Relaxed structures: Fm-3m Na2O(111) on Fd-3m Ge(111)

1 cell of Na2O(111) on 1 of Ge(111), with [1-10] along [10-1]; the film is strained by +3.6% and +3.6% in the plane and −2.3% along its normal. The learned potential PET-MAD placed the film on the substrate, for up to three pairs of terminations. DFT then relaxed up to 6 Å on each side of the interface, with the rest of the substrate held and the rest of the film rigid, and the same atoms of each slab alone.

The interface (14 Ge, 1 H, 12 Na and 6 O atoms), relaxed in r2SCAN+rVV10:
33
Lattice="4.0008 0 0 -2.0004 3.4648 0 0 0 53.76" pbc="T T F"
H 2.011 1.156 6.649
Ge 2.009 1.157 8.19
Ge 0.008 2.312 8.97
Ge 0.007 2.311 11.415
Ge 0.007 0.001 12.236
Ge 0 0 14.686
Ge 2 1.155 15.502
Ge 2 1.155 17.952
Ge 0 2.31 18.769
Ge 0 2.31 21.219
Ge 0 0 22.035
Ge -1.998 3.464 24.496
Ge 2 1.156 25.295
Ge 1.985 1.167 27.768
Ge -0.019 2.324 28.609
Na 0.004 0.006 30.729
O 0.011 2.313 31.614
Na 2.01 1.159 32.295
Na 0.008 2.315 33.921
O 2.008 1.16 34.646
Na 0.008 0.006 35.383
Na 2.007 1.161 36.969
O 0.007 0.006 37.725
Na 0.007 2.316 38.484
Na 0.007 0.006 40.05
O 0.007 2.316 40.807
Na 2.007 1.161 41.565
Na 0.007 2.316 43.131
O 2.013 1.161 43.888
Na 0.003 0.003 44.636
Na 2.012 1.162 46.207
O 0.007 0.006 46.979
Na 0.009 2.311 47.749

The strained slab of Fm-3m Na2O(111) alone (12 Na and 6 O atoms), relaxed in r2SCAN+rVV10:
18
Lattice="4.0008 0 0 -2.0004 3.4648 0 0 0 30.24" pbc="T T F"
Na 3.989 0.01 6.633
O -0.011 2.32 7.4
Na 1.99 1.165 8.16
Na -0.01 2.321 9.734
O 1.99 1.166 10.495
Na 3.99 0.012 11.249
Na 1.991 1.166 12.826
O 3.992 0.011 13.582
Na -0.009 2.321 14.341
Na 3.992 0.011 15.907
O -0.009 2.321 16.664
Na 1.991 1.166 17.422
Na -0.009 2.321 18.988
O 1.997 1.165 19.745
Na 3.988 0.008 20.493
Na 1.996 1.167 22.064
O 3.992 0.011 22.836
Na -0.008 2.316 23.606
